Crystal record: TaNbNi3 (P4mm)

TaNbNi3 was modelled from Ta2Ni3 (P4/nmm; itself a constructed crystal) by making a 1 + 1 superlattice of Ta and Nb (100) planes.

VASP relaxed the cell in r2SCAN, with PBE PAW potentials (Ni, Nb_sv, Ta_pv), a 450 eV cutoff, Gaussian smearing of 0.1 eV. That geometry also served for revTPSS (VASP). A copy was also relaxed with PBEsol (VASP) and the machine-learned potential MACE-MPA-0.

Computing times, on virtual CPUs of a shared Intel Xeon server
Method | k-points | One run
r2SCAN (VASP) | 10×10×2 | not given
r2SCAN (GPAW) | 10×10×2 | 5.3 min on 8 CPUs
PBEsol (VASP) | 10×10×2 | not given
MGGAC (VASP) | 10×10×2 | not given
revTPSS (VASP) | 10×10×2 | not given
MACE-MPA-0 | n/a | under 1 s on 1 CPU
One run is the wall time to compute the 10-atom cell from scratch, at fixed geometry with those k-points, plus any analysis of its bands, orbitals and charges, which differs between methods.

The properties listed below are for a state with no moment on Ni. The density of states is a broadened average over interpolated bands, and can be 20% or more from the value at the Fermi level itself.

data_TaNbNi3
_symmetry_space_group_name_H-M 'P4mm'
_symmetry_Int_Tables_number 99
_cell_length_a 3.152
_cell_length_b 3.152
_cell_length_c 13.597
_cell_angle_alpha 90
_cell_angle_beta 90
_cell_angle_gamma 90
loop_
_atom_site_label
_atom_site_fract_x
_atom_site_fract_y
_atom_site_fract_z
Ni1 0 0 0.7393
Ni2 0.5 0.5 0.2601
Ni3 0 0 0.5479
Ni4 0.5 0.5 0.4523
Ni5 0 0 0.1632
Ni6 0.5 0.5 0.8366
Nb1 0 0 0.9324
Ta1 0.5 0.5 0.0682
Nb2 0 0 0.3562
Ta2 0.5 0.5 0.6439

Formation energy (eV/atom): r2SCAN gives −0.239, PBEsol gives −0.265, MACE-MPA-0 gives −0.249
Volume per atom (Å³): r2SCAN gives 13.51, PBEsol gives 13.30, MACE-MPA-0 gives 13.86
Bulk modulus (GPa): MACE-MPA-0 gives 172
Density of states within 0.4 eV of E_F (states/eV per atom): r2SCAN gives 0.54, PBEsol gives 0.60, revTPSS gives 0.60

It has no band gap in r2SCAN, and the states at the Fermi level are mainly Ni d and Nb d.

At 0 K, MACE-MPA-0 finds it unstable, with imaginary vibration in a supercell of 40 atoms (down to 31i cm⁻¹).